Relaxed structures: Ba2YO3F

In Ba2YO3F, one Ba atom in 8 (5-fold site) was replaced by Ca, Rb or Sr. All runs used one cell of 28 atoms, in which the atoms and the lattice relaxed.

Ba2YO3F (P4/nmm), relaxed in r2SCAN:
{"group": "P4/nmm", "origin": 2, "cell": {"a": 4.367, "c": 13.659}, "sites": [["Ba", "2c", 0.25, 0.25, 0.6199], ["Ba", "2c", 0.25, 0.25, 0.8984], ["F", "2c", 0.25, 0.25, 0.4254], ["O", "2c", 0.25, 0.25, 0.081], ["O", "4f", 0.25, 0.75, 0.2642], ["Y", "2c", 0.25, 0.25, 0.2405]]}

Ba2YO3F (P4/nmm), relaxed in r2SCAN+rVV10:
{"group": "P4/nmm", "origin": 2, "cell": {"a": 4.346, "c": 13.614}, "sites": [["Ba", "2c", 0.25, 0.25, 0.6192], ["Ba", "2c", 0.25, 0.25, 0.8979], ["F", "2c", 0.25, 0.25, 0.4251], ["O", "2c", 0.25, 0.25, 0.0808], ["O", "4f", 0.25, 0.75, 0.2648], ["Y", "2c", 0.25, 0.25, 0.2405]]}

Ba2YO3F (P4/nmm), relaxed in HISS:
{"group": "P4/nmm", "origin": 2, "cell": {"a": 4.354, "c": 13.603}, "sites": [["Ba", "2c", 0.25, 0.25, 0.6209], ["Ba", "2c", 0.25, 0.25, 0.8986], ["F", "2c", 0.25, 0.25, 0.4256], ["O", "2c", 0.25, 0.25, 0.0813], ["O", "4f", 0.25, 0.75, 0.2637], ["Y", "2c", 0.25, 0.25, 0.2405]]}

Ca substituting for Ba (5-fold site) in Ba2YO3F (P4/nmm), 1 in 8, relaxed in r2SCAN:
28
Lattice="-4.349 4.349 0 -4.349 -4.349 0 4.349 0 13.5182" pbc="T T T"
O -4.349 -2.174 1.143
O -4.349 2.174 1.143
Ba -6.523 0 1.411
Ba -2.174 0 1.417
Y -4.349 -2.174 3.351
Y -4.349 2.174 3.351
O -2.174 -2.237 3.676
O -4.412 0 3.676
O 0.063 0 3.676
O -2.174 2.237 3.676
Ca -6.523 0 4.906
Ba -2.174 0 5.222
F -4.349 -2.174 5.755
F -4.349 2.174 5.755
F 2.174 0 7.265
F -2.174 0 7.8
Ba 0 -2.174 8.314
Ba 0 2.174 8.314
O -2.174 -2.186 9.918
O -4.361 0 9.918
O 0.012 0 9.918
O -2.174 2.186 9.918
Y -2.174 0 10.243
Y 2.174 0 10.293
Ba 0 -2.174 12.158
Ba 0 2.174 12.158
O -2.174 0 12.425
O 2.174 0 12.452

Ca substituting for Ba (5-fold site) in Ba2YO3F (P4/nmm), 1 in 8, relaxed in PBEsol:
28
Lattice="-4.321 4.321 0 -4.321 -4.321 0 4.321 0 13.3762" pbc="T T T"
O -4.321 -2.16 1.118
O -4.321 2.16 1.118
Ba -6.481 0 1.402
Ba -2.16 0 1.405
Y -4.321 -2.16 3.312
Y -4.321 2.16 3.312
O -2.16 -2.221 3.641
O -4.382 0 3.641
O 0.061 0 3.641
O -2.16 2.221 3.641
Ca -6.481 0 4.864
Ba -2.16 0 5.16
F -4.321 -2.16 5.705
F -4.321 2.16 5.705
F 2.16 0 7.195
F -2.16 0 7.705
Ba 0 -2.16 8.232
Ba 0 2.16 8.232
O -2.16 -2.172 9.808
O -4.332 0 9.808
O 0.011 0 9.808
O -2.16 2.172 9.808
Y -2.16 0 10.136
Y 2.16 0 10.184
Ba 0 -2.16 12.026
Ba 0 2.16 12.026
O -2.16 0 12.306
O 2.16 0 12.33

Ca substituting for Ba (5-fold site) in Ba2YO3F (P4/nmm), 1 in 8, relaxed in r2SCAN+rVV10:
28
Lattice="-4.3288 4.3288 0 -4.3288 -4.3288 0 4.3288 0 13.4712" pbc="T T T"
O -4.329 -2.164 1.133
O -4.329 2.164 1.133
Ba -6.493 0 1.41
Ba -2.164 0 1.414
Y -4.329 -2.164 3.336
Y -4.329 2.164 3.336
O -2.164 -2.227 3.67
O -4.392 0 3.67
O 0.063 0 3.67
O -2.164 2.227 3.67
Ca -6.493 0 4.901
Ba -2.164 0 5.211
F -4.329 -2.164 5.733
F -4.329 2.164 5.733
F 2.164 0 7.263
F -2.164 0 7.775
Ba 0 -2.164 8.278
Ba 0 2.164 8.278
O -2.164 -2.175 9.878
O -4.34 0 9.878
O 0.011 0 9.878
O -2.164 2.175 9.878
Y -2.164 0 10.208
Y 2.164 0 10.252
Ba 0 -2.164 12.108
Ba 0 2.164 12.108
O -2.164 0 12.386
O 2.164 0 12.409

Ca substituting for Ba (5-fold site) in Ba2YO3F (P4/nmm), 1 in 8, relaxed in HISS:
28
Lattice="-4.3376 4.3376 0 -4.3376 -4.3376 0 4.3376 0 13.4617" pbc="T T T"
O -4.338 -2.169 1.141
O -4.338 2.169 1.141
Ba -6.506 0 1.403
Ba -2.169 0 1.409
Y -4.338 -2.169 3.337
Y -4.338 2.169 3.337
O -2.169 -2.228 3.649
O -4.397 0 3.649
O 0.06 0 3.649
O -2.169 2.228 3.649
Ca -6.506 0 4.877
Ba -2.169 0 5.187
F -4.338 -2.169 5.734
F -4.338 2.169 5.734
F 2.169 0 7.23
F -2.169 0 7.763
Ba 0 -2.169 8.292
Ba 0 2.169 8.292
O -2.169 -2.181 9.885
O -4.35 0 9.885
O 0.012 0 9.885
O -2.169 2.181 9.885
Y -2.169 0 10.199
Y 2.169 0 10.253
Ba 0 -2.169 12.114
Ba 0 2.169 12.114
O -2.169 0 12.37
O 2.169 0 12.398

Rb substituting for Ba (5-fold site) in Ba2YO3F (P4/nmm), 1 in 8, spin-polarized, relaxed in r2SCAN:
28
Lattice="-4.3699 4.3699 0 -4.3699 -4.3699 0 4.3699 0 13.6903" pbc="T T T"
O -4.37 -2.185 1.131
O -4.37 2.185 1.131
Ba -6.555 0 1.449
Ba -2.185 0 1.416
Y -4.37 -2.185 3.327
Y -4.37 2.185 3.327
O -2.185 -2.104 3.478
O -4.288 0 3.478
O -0.081 0 3.478
O -2.185 2.104 3.478
Ba -2.185 0 5.205
Rb -6.555 0 5.369
F -4.37 -2.185 5.777
F -4.37 2.185 5.777
F -2.185 0 7.861
F 2.185 0 8.014
Ba 0 -2.185 8.477
Ba 0 2.185 8.477
O -2.185 -2.178 10.088
O -4.363 0 10.088
O -0.007 0 10.088
O -2.185 2.178 10.088
Y -2.185 0 10.425
Y 2.185 0 10.396
Ba 0 -2.185 12.337
Ba 0 2.185 12.337
O -2.185 0 12.598
O 2.185 0 12.571

Rb substituting for Ba (5-fold site) in Ba2YO3F (P4/nmm), 1 in 8, spin-polarized, relaxed in PBEsol:
28
Lattice="-4.3424 4.3424 0 -4.3424 -4.3424 0 4.3424 0 13.5381" pbc="T T T"
O -4.342 -2.171 1.109
O -4.342 2.171 1.109
Ba -6.514 0 1.445
Ba -2.171 0 1.416
Y -4.342 -2.171 3.293
Y -4.342 2.171 3.293
O -2.171 -2.087 3.436
O -4.258 0 3.436
O -0.084 0 3.436
O -2.171 2.087 3.436
Ba -2.171 0 5.136
Rb -6.514 0 5.303
F -4.342 -2.171 5.726
F -4.342 2.171 5.726
F -2.171 0 7.762
F 2.171 0 7.92
Ba 0 -2.171 8.385
Ba 0 2.171 8.385
O -2.171 -2.164 9.969
O -4.335 0 9.969
O -0.007 0 9.969
O -2.171 2.164 9.969
Y -2.171 0 10.309
Y 2.171 0 10.281
Ba 0 -2.171 12.201
Ba 0 2.171 12.201
O 2.171 0 12.442
O -2.171 0 12.469

Rb substituting for Ba (5-fold site) in Ba2YO3F (P4/nmm), 1 in 8, spin-polarized, relaxed in r2SCAN+rVV10:
28
Lattice="-4.349 4.349 0 -4.349 -4.349 0 4.349 0 13.6372" pbc="T T T"
O -4.349 -2.174 1.124
O -4.349 2.174 1.124
Ba -6.523 0 1.448
Ba -2.174 0 1.414
Y -4.349 -2.174 3.318
Y -4.349 2.174 3.318
O -2.174 -2.094 3.474
O -4.269 0 3.474
O -0.08 0 3.474
O -2.174 2.094 3.474
Ba -2.174 0 5.196
Rb -6.523 0 5.348
F -4.349 -2.174 5.756
F -4.349 2.174 5.756
F -2.174 0 7.837
F 2.174 0 7.977
Ba 0 -2.174 8.432
Ba 0 2.174 8.432
O -2.174 -2.168 10.041
O -4.342 0 10.041
O -0.007 0 10.041
O -2.174 2.168 10.041
Y -2.174 0 10.382
Y 2.174 0 10.355
Ba 0 -2.174 12.283
Ba 0 2.174 12.283
O 2.174 0 12.525
O -2.174 0 12.552

Sr substituting for Ba (5-fold site) in Ba2YO3F (P4/nmm), 1 in 8, relaxed in r2SCAN:
28
Lattice="-4.3584 4.3584 0 -4.3584 -4.3584 0 4.3584 0 13.5671" pbc="T T T"
O -4.358 -2.179 1.122
O -4.358 2.179 1.122
Ba -6.538 0 1.399
Ba -2.179 0 1.395
Y -4.358 -2.179 3.314
Y -4.358 2.179 3.314
O -2.179 -2.209 3.643
O -4.388 0 3.643
O 0.029 0 3.643
O -2.179 2.209 3.643
Sr -6.538 0 5.051
Ba -2.179 0 5.198
F -4.358 -2.179 5.774
F -4.358 2.179 5.774
F 2.179 0 7.581
F -2.179 0 7.81
Ba 0 -2.179 8.376
Ba 0 2.179 8.376
O -2.179 -2.184 9.964
O -4.363 0 9.964
O 0.005 0 9.964
O -2.179 2.184 9.964
Y -2.179 0 10.289
Y 2.179 0 10.3
Ba 0 -2.179 12.189
Ba 0 2.179 12.189
O -2.179 0 12.468
O 2.179 0 12.471

Sr substituting for Ba (5-fold site) in Ba2YO3F (P4/nmm), 1 in 8, relaxed in PBEsol:
28
Lattice="-4.33 4.33 0 -4.33 -4.33 0 4.33 0 13.424" pbc="T T T"
O -4.33 -2.165 1.098
O -4.33 2.165 1.098
Ba -6.495 0 1.389
Ba -2.165 0 1.385
Y -4.33 -2.165 3.277
Y -4.33 2.165 3.277
O -2.165 -2.193 3.609
O -4.358 0 3.609
O 0.028 0 3.609
O -2.165 2.193 3.609
Sr -6.495 0 5.001
Ba -2.165 0 5.138
F -4.33 -2.165 5.724
F -4.33 2.165 5.724
F 2.165 0 7.498
F -2.165 0 7.716
Ba 0 -2.165 8.292
Ba 0 2.165 8.292
O -2.165 -2.169 9.853
O -4.334 0 9.853
O 0.004 0 9.853
O -2.165 2.169 9.853
Y -2.165 0 10.181
Y 2.165 0 10.191
Ba 0 -2.165 12.055
Ba 0 2.165 12.055
O -2.165 0 12.347
O 2.165 0 12.349

Sr substituting for Ba (5-fold site) in Ba2YO3F (P4/nmm), 1 in 8, relaxed in r2SCAN+rVV10:
28
Lattice="-4.3377 4.3377 0 -4.3377 -4.3377 0 4.3377 0 13.5213" pbc="T T T"
O -4.338 -2.169 1.113
O -4.338 2.169 1.113
Ba -6.507 0 1.399
Ba -2.169 0 1.396
Y -4.338 -2.169 3.301
Y -4.338 2.169 3.301
O -2.169 -2.198 3.637
O -4.367 0 3.637
O 0.029 0 3.637
O -2.169 2.198 3.637
Sr -6.506 0 5.045
Ba -2.169 0 5.189
F -4.338 -2.169 5.753
F -4.338 2.169 5.753
F 2.169 0 7.563
F -2.169 0 7.787
Ba 0 -2.169 8.34
Ba 0 2.169 8.34
O -2.169 -2.173 9.924
O -4.342 0 9.924
O 0.004 0 9.924
O -2.169 2.173 9.924
Y -2.169 0 10.255
Y 2.169 0 10.263
Ba 0 -2.169 12.142
Ba 0 2.169 12.142
O -2.169 0 12.43
O 2.169 0 12.432

Sr substituting for Ba (5-fold site) in Ba2YO3F (P4/nmm), 1 in 8, relaxed in HISS:
28
Lattice="-4.3467 4.3467 0 -4.3467 -4.3467 0 4.3467 0 13.5055" pbc="T T T"
O -4.347 -2.173 1.121
O -4.347 2.173 1.121
Ba -6.52 0 1.388
Ba -2.173 0 1.388
Y -4.347 -2.173 3.3
Y -4.347 2.173 3.3
O -2.173 -2.202 3.618
O -4.375 0 3.618
O 0.029 0 3.618
O -2.173 2.202 3.618
Sr -6.52 0 5.014
Ba -2.173 0 5.162
F -4.347 -2.173 5.752
F -4.347 2.173 5.752
F 2.173 0 7.542
F -2.173 0 7.771
Ba 0 -2.173 8.35
Ba 0 2.173 8.35
O -2.173 -2.178 9.926
O -4.352 0 9.926
O 0.005 0 9.926
O -2.173 2.178 9.926
Y -2.173 0 10.241
Y 2.173 0 10.254
Ba 0 -2.173 12.138
Ba 0 2.173 12.138
O -2.173 0 12.408
O 2.173 0 12.413
